Relaxed crystal structures

TbH3 (P-3c1), relaxed in r2SCAN:
{"group": "P-3c1", "cell": {"a": 6.36, "c": 6.635}, "sites": [["Tb", "6f", 0.3374, 0, 0.25], ["H", "2a", 0, 0, 0.25], ["H", "4d", "1/3", "2/3", 0.1855], ["H", "12g", 0.0321, 0.3527, 0.9089]]}

TbH3 (Fm-3m), relaxed in r2SCAN:
{"group": "Fm-3m", "cell": {"a": 5.174}, "sites": [["Tb", "4a", 0, 0, 0], ["H", "4b", 0.5, 0.5, 0.5], ["H", "8c", 0.25, 0.25, 0.25]]}

TbH3 (Pm-3n), relaxed in r2SCAN:
{"group": "Pm-3n", "cell": {"a": 4.136}, "sites": [["Tb", "2a", 0, 0, 0], ["H", "6c", 0.25, 0, 0.5]]}

TbH3 (Pmmn), relaxed in r2SCAN:
{"group": "Pmmn", "origin": 1, "cell": {"a": 4.772, "b": 3.75, "c": 3.99}, "sites": [["Tb", "2a", 0, 0, 0.2845], ["H", "2b", 0, 0.5, 0.6229], ["H", "4f", 0.2475, 0, 0.814]]}

TbH3 (P213), relaxed in r2SCAN:
{"group": "P2_13", "cell": {"a": 5.218}, "sites": [["Tb", "4a", 0.0149, 0.0149, 0.0149], ["H", "4a", 0.5403, 0.5403, 0.5403], ["H", "4a", 0.2676, 0.2676, 0.2676], ["H", "4a", 0.7701, 0.7701, 0.7701]]}

TbH3 (C2/m), relaxed in r2SCAN:
{"group": "C2/m", "cell": {"a": 11.725, "b": 4.841, "c": 3.903, "beta": 106.98}, "sites": [["Tb", "2a", 0, 0, 0], ["Tb", "4i", 0.3322, 0, 0.2909], ["H", "2b", 0, 0.5, 0], ["H", "4h", 0, 0.2405, 0.5], ["H", "4i", 0.1702, 0, 0.8047], ["H", "8j", 0.1677, 0.2471, 0.2408]]}

TbH3 (Pmma), relaxed in r2SCAN:
{"group": "Pmma", "cell": {"a": 7.478, "b": 4.867, "c": 3.861}, "sites": [["Tb", "2a", 0, 0, 0], ["Tb", "2f", 0.25, 0.5, 0.5607], ["H", "2b", 0, 0.5, 0], ["H", "2e", 0.25, 0, 0.6515], ["H", "4h", 0, 0.2448, 0.5], ["H", "4k", 0.25, 0.2466, 0.093]]}

TbH3 (Pm-3n), relaxed in r2SCAN:
{"group": "Pm-3n", "cell": {"a": 6.59}, "sites": [["Tb", "2a", 0, 0, 0], ["Tb", "6c", 0.25, 0, 0.5], ["H", "24k", 0, 0.1562, 0.3053]]}
